Relaxed surfaces of Na4TeO5 (P-1)

Miller indices refer to the conventional cell with roughly a = 5.6 Å, b = 8.5 Å, c = 5.5 Å, alpha = 102.0°, beta = 101.0°, gamma = 109.0°. A slab's termination, or an adsorbate's site, needn't be the most stable one. Unless it was free, the lattice is the bulk crystal's, which may come from another functional.

A (11-1) slab (24 Na, 30 O and 6 Te atoms), relaxed in r2SCAN:
60
Lattice="7.1159 0 0 -0.0103 9.2311 0 0 0 25.2005" pbc="T T F"
Na 1.221 8.003 7.369
Na 1.129 3.384 7.466
O 1.497 5.685 7.507
O 0.996 1.013 7.827
O 3.284 7.573 8.091
Na 3.332 1.249 8.23
O 3.255 3.786 8.187
Te 3.17 5.691 8.409
O 5.042 5.688 8.794
Na 5.296 8.041 8.893
O 5.611 1.114 9.081
Na 5.247 3.415 9.174
Na 0.203 5.713 9.5
Te 0.34 1.153 9.595
O 0.29 3.064 9.721
O 0.257 8.321 9.851
O 2.519 5.752 10.162
O 2.152 1.13 10.265
Na 2.576 8.084 10.365
Na 2.436 3.445 10.48
Na 4.505 1.163 11.163
Na 4.602 5.786 11.199
O 4.922 8.129 11.222
O 6.824 0.923 11.584
O 4.497 3.425 11.572
O 6.787 6.199 11.722
Te 6.746 8.105 11.827
Na 6.824 3.571 11.917
O 1.462 8.149 12.393
Na 1.768 1.228 12.6
Na 1.763 5.843 12.6
O 2.064 3.537 12.808
Na 3.818 8.116 13.283
Te 3.896 3.582 13.373
O 3.855 5.487 13.479
O 3.828 1.533 13.616
O 6.145 8.262 13.629
Na 6.147 1.293 14.038
O 5.72 3.557 13.979
Na 6.04 5.9 14.002
Na 1.09 8.242 14.721
Na 0.95 3.602 14.836
O 1.384 1.325 14.935
O 1.007 5.934 15.039
O 3.269 3.366 15.349
O 3.236 8.623 15.479
Te 3.196 1.303 15.606
Na 3.324 5.973 15.701
Na 5.395 8.272 16.027
O 5.041 1.342 16.119
Na 5.346 3.645 16.307
O 5.6 5.999 16.407
Te 0.356 5.996 16.792
Na 0.205 1.206 16.97
O 0.271 7.901 17.013
O 0.242 4.114 17.11
O 2.541 1.443 17.373
O 2.029 6.002 17.694
Na 2.397 8.302 17.734
Na 2.305 3.684 17.832

A (010) slab (32 Na, 40 O and 8 Te atoms), relaxed in r2SCAN:
80
Lattice="7.1159 0 0 0.0431 8.8706 0 0 0 30.1942" pbc="T T F"
Na 5.319 0.189 7.666
O 3.234 0.289 8.206
O 6.773 4.636 8.201
Na 1.192 1.117 8.279
Na 4.7 5.45 8.267
O 6.199 1.848 8.824
O 2.743 6.343 8.853
Na 0.505 6.51 9.001
Na 3.805 2.263 9.157
O 5.138 7.51 9.338
O 1.503 2.963 9.461
Te 6.792 3.471 9.649
Te 3.269 7.941 9.664
O 1.427 8.407 10.03
O 4.96 3.949 10.078
Na 6.212 0.302 10.548
Na 2.619 4.715 10.453
O 3.852 0.558 10.964
O 0.319 4.984 10.97
Na 5.386 5.978 11.237
Na 1.776 1.529 11.303
O 6.845 2.539 11.545
O 3.347 6.99 11.518
Na 1.02 7.202 12.004
Na 4.557 2.798 12.06
O 2.206 3.528 12.437
O 5.786 7.964 12.439
Te 0.387 4.04 12.803
Te 3.967 8.465 12.814
O 2.084 0.081 13.09
O 5.673 4.55 13.1
Na 6.828 0.805 13.609
Na 3.31 5.226 13.579
O 4.522 1.174 13.67
O 1.001 5.62 13.666
Na 2.524 2.13 14.338
O 0.342 2.898 14.339
Na 6.102 6.567 14.336
O 3.918 7.316 14.336
Na 5.408 3.5 15.142
Na 1.806 7.779 15.052
Na 4.647 0.279 15.856
O 3.296 3.963 15.858
Na 1.112 4.712 15.859
O 6.873 8.381 15.855
O 2.649 1.235 16.525
O 6.213 5.659 16.528
Na 0.343 1.603 16.585
Na 3.904 6.054 16.615
O 5.087 2.327 17.105
O 1.542 6.729 17.094
Te 3.248 2.814 17.38
Te 6.827 7.239 17.391
O 1.429 3.315 17.755
O 5.008 7.751 17.757
Na 2.658 8.481 18.134
Na 6.195 4.077 18.19
O 0.37 8.74 18.649
O 3.867 4.289 18.676
Na 5.395 0.879 18.891
Na 1.829 5.301 18.957
O 3.319 1.851 19.23
O 6.896 6.295 19.224
Na 0.959 2.107 19.647
Na 4.595 6.564 19.741
O 2.254 7.33 20.116
O 5.788 2.872 20.164
Te 3.945 3.338 20.53
Te 0.423 7.808 20.545
O 5.711 8.316 20.733
O 2.077 3.769 20.856
Na 3.366 0.146 21.037
Na 6.71 4.769 21.193
O 4.471 4.936 21.341
O 0.972 0.561 21.37
Na 5.979 1.292 21.915
Na 2.514 5.829 21.927
O 3.938 2.12 21.988
O 0.441 6.643 21.993
Na 1.852 2.219 22.528

A (011) slab (24 Na, 30 O and 6 Te atoms), relaxed in r2SCAN:
60
Lattice="5.6995 0 0 -1.5226 11.0035 0 0 0 27.307" pbc="T T F"
Na 0.828 8.425 7.467
O 2.764 9.471 8.027
Na -1.174 10.98 8.323
O 2.06 6.927 8.449
O 2.117 1.459 8.931
Na 4.093 2.613 9.125
O -0.619 8.895 9.142
Te 3.354 8.065 9.193
O 0.42 3.506 9.616
Na 2.092 5.071 9.671
Na 1.734 10.7 9.752
O 4.138 6.569 10.062
O 5.313 1.008 10.265
Te 1.218 2.043 10.492
Na 0.509 7.437 10.585
O 2.514 8.758 10.727
O 2.806 3.277 11.067
Na 4.982 4.678 11.209
Na -1.276 10.091 11.385
O 2.017 0.624 11.52
O 1.371 5.547 11.862
Na 4.09 1.539 12.16
Na 3.249 7.077 12.182
O 0.558 2.881 12.296
Na 1.478 9.645 12.823
Te 2.131 4.091 12.862
O -0.542 8.529 12.867
O 3.744 5.054 13.12
O 3.494 10.61 13.503
Na 1.101 1.098 13.653
Na 0.339 6.6 13.653
O 2.885 2.59 13.804
O 2.634 8.145 14.187
O 1.221 4.671 14.44
Te 4.247 9.109 14.445
Na 4.9 3.555 14.484
O 0.121 10.319 15.011
Na 3.811 0.657 15.147
Na 3.129 6.122 15.125
O -0.692 7.653 15.445
O 0.184 1.573 15.787
Na 1.955 3.109 15.922
Na 1.396 8.522 16.098
O 3.572 9.922 16.24
O 3.865 4.442 16.58
Na 0.169 5.763 16.722
Te 0.983 0.154 16.815
O 2.587 1.189 17.042
O 2.24 6.631 17.245
Na 4.645 2.5 17.555
Na 4.286 8.129 17.636
O 0.258 9.694 17.691
Te 3.024 5.135 18.114
O 1.297 4.305 18.165
Na 2.285 10.587 18.182
O 0.084 0.738 18.376
O 4.318 6.273 18.858
Na 1.853 2.22 18.984
O 3.614 3.729 19.28
Na -0.15 4.775 19.84

A (001) slab (32 Na, 40 O and 8 Te atoms), relaxed in r2SCAN:
80
Lattice="8.4927 0 0 3.6953 10.7835 0 0 0 25.4166" pbc="T T F"
Na 8.053 1.316 7.378
O 7.239 3.201 7.995
Na 7.014 5.478 8.017
Na 5.003 0.014 8.135
O 9.057 8.577 8.062
O 4.668 2.272 8.358
O 6.507 7.632 8.439
Na 3.795 4.528 8.545
Na 5.688 9.812 8.631
Na 11.058 8.771 8.94
O 1.091 1.234 8.954
Na 9.191 3.645 9.049
O 2.972 6.585 9.063
O 6.899 0.73 9.326
Te 6.134 2.694 9.472
O 8.742 6.077 9.481
Te 8.007 8.04 9.521
O 5.747 4.531 9.776
O 7.566 9.887 9.862
Na 3.099 1.797 9.994
Na 5.002 7.017 10.014
O 4.159 9.731 10.272
O 2.367 4.306 10.354
Te 8.584 0.789 10.551
Te 10.457 6.167 10.606
O 7.857 2.719 10.65
O 9.731 8.109 10.724
O 5.165 2.165 11.041
O 7.011 7.546 11.11
Na 7.358 5.252 11.239
Na 9.199 10.635 11.198
O 1.591 1.229 11.639
Na 4.366 4.359 11.646
O 3.464 6.625 11.72
Na 6.206 9.737 11.677
O 7.531 0.353 12.089
O 9.409 5.723 12.162
Na 3.134 8.838 12.21
Na 1.388 3.446 12.31
Na 6.812 2.542 12.69
Na 8.65 7.907 12.727
Na 5.581 7.003 13.106
Na 3.834 1.612 13.207
O 6.052 4.727 13.254
O 7.931 10.097 13.328
Na 0.762 0.713 13.74
O 3.504 3.825 13.697
Na 2.602 6.091 13.771
O 5.377 9.22 13.777
Na 8.103 5.197 14.177
Na 9.958 10.599 14.218
O 8.45 2.904 14.306
O 10.296 8.285 14.376
O 5.73 2.34 14.693
Te 5.004 4.283 14.81
O 7.604 7.73 14.766
Te 6.877 9.66 14.866
O 2.81 0.719 15.144
O 4.602 6.143 15.062
Na 1.966 3.432 15.402
Na 3.869 8.652 15.423
O 7.895 0.563 15.555
O 9.714 5.919 15.64
Te 7.454 2.41 15.895
O 6.72 4.373 15.935
Te 9.328 7.755 15.945
O 8.562 9.72 16.091
O 3.997 3.864 16.353
Na 6.27 6.804 16.368
Na 4.404 1.679 16.477
O 5.877 9.215 16.462
Na 1.281 0.638 16.785
Na 3.174 5.922 16.872
O 8.955 2.817 16.978
O 10.794 8.178 17.058
Na 10.458 10.435 17.281
O 6.404 1.873 17.354
Na 8.447 4.971 17.4
O 8.222 7.248 17.421
Na 7.408 9.134 18.039
